Relaxed structures: Fm-3m LiI(111) on R-3m B(10-11)

4 cells of LiI(111) on 3 of B(10-11), with [01-1] along [2-31-1]; the film is strained by +4.3% and +0.4% in the plane and −1.1% along its normal. The learned potential PET-MAD placed the film on the substrate, for up to three pairs of terminations. DFT then relaxed up to 6 Å on each side of the interface, with the rest of the substrate held and the rest of the film rigid, and the same atoms of each slab alone.

The interface (144 B, 24 I and 24 Li atoms), relaxed in r2SCAN+rVV10:
192
Lattice="-7.344 -4.4025 0 7.344 -4.4025 0 0 0 48" pbc="T T F"
B -2.446 -6.132 6.749
B 2.45 -6.132 6.749
B -4.895 -3.325 6.7
B 0.001 -3.325 6.7
B 4.897 -3.325 6.7
B 0.002 -1.73 6.749
B -0.899 -6.924 7.137
B 0.896 -6.925 7.136
B -3.347 -2.522 7.137
B -1.552 -2.523 7.136
B 1.549 -2.522 7.137
B 3.344 -2.523 7.136
B -5.786 -3.996 7.996
B -4.008 -3.996 7.997
B -0.89 -3.996 7.996
B 0.888 -3.996 7.997
B 4.006 -3.996 7.996
B 5.784 -3.996 7.997
B -3.322 -5.492 8.062
B -1.572 -5.492 8.063
B 1.574 -5.492 8.062
B 3.324 -5.492 8.063
B -0.874 -1.09 8.062
B 0.876 -1.09 8.063
B -1.005 -6.967 8.928
B 1.007 -6.967 8.928
B -3.453 -2.564 8.928
B -1.441 -2.565 8.928
B 1.443 -2.564 8.928
B 3.455 -2.565 8.928
B -4.896 -3.492 9.412
B 0 -3.492 9.412
B 4.896 -3.492 9.412
B -2.448 -6.112 9.498
B 2.448 -6.112 9.498
B 0 -1.71 9.498
B 0.001 -6.441 10.534
B -2.447 -2.038 10.534
B 2.449 -2.038 10.534
B -4.896 -4.636 10.628
B 0 -4.636 10.628
B 4.896 -4.636 10.628
B -3.453 -5.583 11.111
B -1.443 -5.583 11.111
B 1.443 -5.583 11.111
B 3.453 -5.583 11.111
B -1.005 -1.181 11.111
B 1.005 -1.181 11.111
B -0.871 -7.053 11.958
B 0.871 -7.053 11.958
B -5.767 -4.156 12.038
B -4.025 -4.156 12.038
B -0.871 -4.156 12.038
B 0.871 -4.156 12.038
B 4.025 -4.156 12.038
B 5.767 -4.156 12.038
B -3.319 -2.65 11.958
B -1.577 -2.65 11.958
B 1.577 -2.65 11.958
B 3.319 -2.65 11.958
B -3.453 -5.625 12.885
B -1.443 -5.625 12.885
B 1.443 -5.625 12.885
B 3.453 -5.625 12.885
B -1.005 -1.223 12.885
B 1.005 -1.223 12.885
B 0 -6.568 13.386
B -2.448 -2.166 13.386
B 2.448 -2.166 13.386
B -4.896 -4.781 13.478
B 0 -4.781 13.478
B 4.896 -4.781 13.478
B -2.448 -5.066 14.533
B 2.448 -5.066 14.533
B 0 -0.664 14.533
B 0 -7.682 14.625
B -2.448 -3.279 14.625
B 2.448 -3.279 14.625
B -5.901 -4.222 15.127
B -3.891 -4.222 15.127
B -1.005 -4.222 15.127
B 1.005 -4.222 15.127
B 3.891 -4.222 15.127
B 5.901 -4.222 15.127
B -3.319 -5.691 15.973
B -1.577 -5.691 15.973
B 1.577 -5.691 15.973
B 3.319 -5.691 15.973
B -0.871 -1.289 15.973
B 0.871 -1.289 15.973
B -0.871 -7.197 16.053
B 0.871 -7.197 16.053
B -3.319 -2.795 16.053
B -1.577 -2.795 16.053
B 1.577 -2.795 16.053
B 3.319 -2.795 16.053
B -5.901 -4.264 16.9
B -3.891 -4.264 16.9
B -1.005 -4.264 16.9
B 1.005 -4.264 16.9
B 3.891 -4.264 16.9
B 5.901 -4.264 16.9
B -2.445 -5.201 17.399
B 2.448 -5.206 17.397
B -0.001 -0.799 17.399
B 0.001 -7.819 17.494
B -2.448 -3.416 17.494
B 2.449 -3.416 17.486
B 0.008 -3.698 18.535
B 4.896 -3.697 18.535
B -2.446 -6.317 18.635
B 2.45 -6.315 18.637
B -4.894 -3.696 18.562
B 0.005 -1.915 18.637
B -0.996 -7.266 19.105
B 1.017 -7.262 19.145
B -3.458 -2.86 19.137
B -1.443 -2.864 19.107
B 1.451 -2.856 19.094
B 3.454 -2.856 19.091
B -5.756 -4.299 20.026
B -4.025 -4.3 20.021
B -0.858 -4.322 19.989
B 0.89 -4.318 19.988
B 4.015 -4.316 19.987
B 5.762 -4.32 19.991
B -3.34 -5.819 20.053
B -1.565 -5.823 20.062
B 1.576 -5.834 20.066
B 3.332 -5.834 20.06
B -0.877 -1.419 20.064
B 0.902 -1.415 20.056
B -0.929 -7.286 20.874
B 0.911 -7.278 20.926
B -3.346 -2.876 20.916
B -1.512 -2.886 20.878
B 1.562 -2.885 20.879
B 3.344 -2.881 20.874
B 0.028 -3.664 21.306
B 4.876 -3.653 21.301
B -2.468 -6.476 21.407
B -4.885 -3.71 21.44
B 0.028 -2.083 21.393
B 2.459 -6.397 21.476
Li -1.977 -4.422 22.601
Li 6.931 -4.354 22.623
I 2.534 -5.175 23.366
I -4.837 -4.841 23.448
I -1.019 -6.587 24.567
I -1.188 -2.166 24.599
Li -3.853 -2.566 25.212
Li 0.179 -4.345 25.849
Li -7.177 -4.374 26.09
Li -2.904 -6.63 26.518
I 1.832 -6.68 27.535
I 1.787 -2.235 27.459
I -1.906 -4.41 27.867
I 5.417 -4.387 27.927
Li -0.688 -6.597 29.426
Li -4.36 -4.395 29.426
Li 2.984 -4.395 29.426
Li -0.688 -2.194 29.426
I -3.136 -6.597 31.13
I -6.808 -4.395 31.13
I 0.536 -4.395 31.13
I -3.136 -2.194 31.13
Li 1.76 -6.597 32.833
Li -1.912 -4.395 32.833
Li 5.432 -4.395 32.833
Li 1.76 -2.194 32.833
I -0.688 -6.597 34.537
I -4.36 -4.395 34.537
I 2.984 -4.395 34.537
I -0.688 -2.194 34.537
Li -3.136 -6.597 36.24
Li -6.808 -4.395 36.24
Li 0.536 -4.395 36.24
Li -3.136 -2.194 36.24
I 1.769 -6.604 37.862
I -1.903 -4.403 37.862
I 5.448 -4.35 37.963
I 1.776 -2.148 37.963
Li -0.635 -6.471 39.606
Li 2.947 -4.662 39.633
Li -4.307 -4.27 39.606
Li -0.725 -2.461 39.633
I 0.61 -4.426 41.265
I -3.062 -2.224 41.265
I -2.945 -6.426 41.427
I -6.617 -4.224 41.427
Li 5.476 -4.394 41.864
Li 1.804 -2.192 41.864

The strained slab of Fm-3m LiI(111) alone (24 I and 24 Li atoms), relaxed in r2SCAN+rVV10:
48
Lattice="-7.344 -4.4025 0 7.344 -4.4025 0 0 0 32" pbc="T T F"
Li 1.654 -6.429 7.022
Li -2 -4.235 6.988
I -0.94 -6.619 7.382
I -4.595 -4.401 7.397
I 2.847 -4.188 7.564
I -0.82 -1.986 7.551
Li -3.262 -6.535 9.195
Li 4.197 -6.155 9.193
Li -6.948 -4.331 9.184
Li 0.528 -3.911 9.209
I 1.7 -6.458 10.854
I -1.965 -4.263 10.857
I 5.378 -4.203 10.953
I 1.704 -1.992 10.962
Li -0.735 -6.415 12.574
Li -4.407 -4.214 12.574
Li 2.937 -4.214 12.574
Li -0.735 -2.013 12.574
I -3.183 -6.415 14.277
I -6.855 -4.214 14.277
I 0.489 -4.214 14.277
I -3.183 -2.013 14.277
Li 1.713 -6.415 15.981
Li -1.959 -4.214 15.981
Li 5.385 -4.214 15.981
Li 1.713 -2.013 15.981
I -0.735 -6.415 17.684
I -4.407 -4.214 17.684
I 2.937 -4.214 17.684
I -0.735 -2.013 17.684
Li -3.183 -6.415 19.388
Li -6.855 -4.214 19.388
Li 0.489 -4.214 19.388
Li -3.183 -2.013 19.388
I 1.723 -6.423 21.009
I -1.949 -4.221 21.009
I 5.402 -4.168 21.111
I 1.73 -1.967 21.111
Li -0.681 -6.29 22.753
Li 2.9 -4.481 22.78
Li -4.354 -4.088 22.753
Li -0.772 -2.279 22.78
I 0.564 -4.244 24.412
I -3.108 -2.043 24.412
I -2.992 -6.244 24.575
I -6.664 -4.043 24.575
Li 5.43 -4.212 25.012
Li 1.758 -2.011 25.012

The interface (144 B, 24 I and 24 Li atoms), relaxed in r2SCAN+rVV10:
192
Lattice="-7.344 -4.4025 0 7.344 -4.4025 0 0 0 50.4" pbc="T T F"
B -2.446 -6.132 6.801
B 2.45 -6.132 6.801
B -4.895 -3.325 6.753
B 0.001 -3.325 6.753
B 4.897 -3.325 6.753
B 0.002 -1.73 6.801
B -0.899 -6.924 7.19
B 0.896 -6.925 7.189
B -3.347 -2.522 7.19
B -1.552 -2.523 7.189
B 1.549 -2.522 7.19
B 3.344 -2.523 7.189
B -5.786 -3.996 8.048
B -4.008 -3.996 8.05
B -0.89 -3.996 8.048
B 0.888 -3.996 8.05
B 4.006 -3.996 8.048
B 5.784 -3.996 8.05
B -3.322 -5.492 8.114
B -1.572 -5.492 8.116
B 1.574 -5.492 8.114
B 3.324 -5.492 8.116
B -0.874 -1.09 8.114
B 0.876 -1.09 8.116
B -1.005 -6.967 8.981
B 1.007 -6.967 8.98
B -3.453 -2.564 8.981
B -1.441 -2.565 8.98
B 1.443 -2.564 8.981
B 3.455 -2.565 8.98
B -4.896 -3.492 9.465
B 0 -3.492 9.465
B 4.896 -3.492 9.465
B -2.448 -6.112 9.551
B 2.448 -6.112 9.551
B 0 -1.71 9.551
B 0.001 -6.441 10.587
B -2.447 -2.038 10.587
B 2.449 -2.038 10.587
B -4.896 -4.636 10.681
B 0 -4.636 10.681
B 4.896 -4.636 10.681
B -3.453 -5.583 11.164
B -1.443 -5.583 11.164
B 1.443 -5.583 11.164
B 3.453 -5.583 11.164
B -1.005 -1.181 11.164
B 1.005 -1.181 11.164
B -0.871 -7.053 12.01
B 0.871 -7.053 12.01
B -3.319 -2.65 12.01
B -1.577 -2.65 12.01
B 1.577 -2.65 12.01
B 3.319 -2.65 12.01
B -5.767 -4.156 12.09
B -4.025 -4.156 12.09
B -0.871 -4.156 12.09
B 0.871 -4.156 12.09
B 4.025 -4.156 12.09
B 5.767 -4.156 12.09
B -3.453 -5.625 12.937
B -1.443 -5.625 12.937
B 1.443 -5.625 12.937
B 3.453 -5.625 12.937
B -1.005 -1.223 12.937
B 1.005 -1.223 12.937
B 0 -6.568 13.439
B -2.448 -2.166 13.439
B 2.448 -2.166 13.439
B -4.896 -4.781 13.531
B 0 -4.781 13.531
B 4.896 -4.781 13.531
B -2.448 -5.066 14.586
B 2.448 -5.066 14.586
B 0 -0.664 14.586
B 0 -7.682 14.677
B -2.448 -3.279 14.677
B 2.448 -3.279 14.677
B -5.901 -4.222 15.179
B -3.891 -4.222 15.179
B -1.005 -4.222 15.179
B 1.005 -4.222 15.179
B 3.891 -4.222 15.179
B 5.901 -4.222 15.179
B -3.319 -5.691 16.026
B -1.577 -5.691 16.026
B 1.577 -5.691 16.026
B 3.319 -5.691 16.026
B -0.871 -1.289 16.026
B 0.871 -1.289 16.026
B -0.871 -7.197 16.106
B 0.871 -7.197 16.106
B -3.319 -2.795 16.106
B -1.577 -2.795 16.106
B 1.577 -2.795 16.106
B 3.319 -2.795 16.106
B -5.901 -4.264 16.953
B -3.891 -4.264 16.953
B -1.005 -4.264 16.953
B 1.005 -4.264 16.953
B 3.891 -4.264 16.953
B 5.901 -4.264 16.953
B -0.002 -7.82 17.547
B -2.452 -5.204 17.45
B 2.446 -5.205 17.458
B -2.447 -3.414 17.544
B 2.446 -3.42 17.548
B 0.007 -0.802 17.452
B -4.894 -3.702 18.6
B 0.007 -3.699 18.588
B 4.883 -3.703 18.599
B -2.46 -6.321 18.691
B 2.441 -6.32 18.702
B 0.015 -1.912 18.696
B -1.016 -7.277 19.156
B 1.009 -7.263 19.167
B 1.449 -2.864 19.2
B -3.461 -2.845 19.164
B -1.435 -2.844 19.151
B 3.454 -2.849 19.207
B -0.882 -4.309 20.018
B -3.305 -5.82 20.137
B -1.547 -5.84 20.071
B 1.566 -5.828 20.133
B 3.321 -5.81 20.123
B -5.769 -4.326 20.062
B -4.013 -4.314 20.059
B 0.86 -4.32 20.061
B 4.029 -4.3 20.074
B 5.761 -4.315 20.063
B -0.884 -1.427 20.097
B 0.877 -1.435 20.135
B -0.889 -7.31 20.935
B 0.907 -7.282 20.949
B -3.368 -2.867 20.937
B -1.566 -2.864 20.924
B 1.526 -2.892 20.99
B 3.39 -2.869 20.998
B -4.895 -3.604 21.322
B -0.063 -3.684 21.356
B 4.912 -3.71 21.45
B -2.349 -6.418 21.506
B -0.035 -2.005 21.547
B 2.458 -6.421 21.599
Li 2.57 -4.328 22.737
Li -2.919 -1.91 23.189
I -1.577 -5.185 23.288
I -0.099 -1.048 23.532
Li 1.113 -6.948 23.611
I 2.757 -5.463 25.301
Li -2.149 -5.726 25.987
I -0.839 -7.881 26.738
I -4.66 -5.699 26.703
I -0.958 -3.493 26.788
Li 4.019 -3.354 28.337
Li 0.172 -5.667 28.369
Li -3.333 -3.738 28.395
Li 0.284 -1.347 28.371
I -2.126 -5.734 30.08
I -5.798 -3.533 30.08
I 1.546 -3.533 30.08
I -2.126 -1.332 30.08
Li -0.902 -7.935 31.783
Li -4.574 -5.734 31.783
Li 2.77 -5.734 31.783
Li -0.902 -3.533 31.783
I 0.322 -5.734 33.487
I -3.35 -3.533 33.487
I 3.994 -3.533 33.487
I 0.322 -1.332 33.487
Li -2.126 -5.734 35.191
Li -5.798 -3.533 35.191
Li 1.546 -3.533 35.191
Li -2.126 -1.332 35.191
I -0.902 -7.935 36.894
I -4.574 -5.734 36.894
I 2.77 -5.734 36.894
I -0.902 -3.533 36.894
Li 0.379 -5.671 38.535
Li -3.293 -3.47 38.535
Li 3.951 -3.65 38.702
Li 0.279 -1.449 38.702
I -2.08 -5.756 40.095
I -5.753 -3.555 40.095
I 5.207 -5.666 40.447
I 1.535 -3.464 40.447
Li -0.795 -7.812 41.585
Li -4.467 -5.61 41.585
Li 2.529 -6.605 42.393
Li -1.143 -4.404 42.393
I 0.156 -6.373 43.682
I -3.516 -4.172 43.682

The strained slab of Fm-3m LiI(111) alone (24 I and 24 Li atoms), relaxed in r2SCAN+rVV10:
48
Lattice="-7.344 -4.4025 0 7.344 -4.4025 0 0 0 33.6" pbc="T T F"
I 4.057 -2.867 6.601
I 0.307 -0.763 6.621
Li 5.274 -4.884 7.896
Li 1.676 -2.702 7.883
Li -2.346 -5.868 8.721
Li -6.043 -3.695 8.676
I 2.659 -5.86 9.778
I -1.003 -3.644 9.864
I -1.072 -7.951 10.198
I -4.751 -5.744 10.193
Li 0.281 -5.662 11.571
Li -3.445 -3.421 11.557
Li 0.121 -1.413 11.732
Li 3.862 -3.499 11.857
I 1.419 -7.953 13.396
I -2.253 -5.752 13.396
I 5.091 -5.752 13.396
I 1.419 -3.55 13.396
Li -1.029 -7.953 15.1
Li -4.701 -5.752 15.1
Li 2.643 -5.752 15.1
Li -1.029 -3.551 15.1
I 0.195 -5.752 16.803
I -3.477 -3.55 16.803
I 3.867 -3.55 16.803
I 0.195 -1.349 16.803
Li 1.419 -7.953 18.507
Li -2.253 -5.752 18.507
Li 5.091 -5.752 18.507
Li 1.419 -3.55 18.507
I -1.029 -7.953 20.21
I -4.701 -5.752 20.21
I 2.643 -5.752 20.21
I -1.029 -3.551 20.21
Li 0.252 -5.689 21.852
Li -3.42 -3.487 21.852
Li 3.824 -3.667 22.018
Li 0.153 -1.466 22.018
I -2.207 -5.774 23.411
I -5.879 -3.572 23.411
I 5.08 -5.683 23.764
I 1.408 -3.482 23.764
Li -0.922 -7.829 24.901
Li -4.594 -5.628 24.901
Li 2.403 -6.622 25.709
Li -1.269 -4.421 25.709
I 0.03 -6.391 26.999
I -3.642 -4.189 26.999
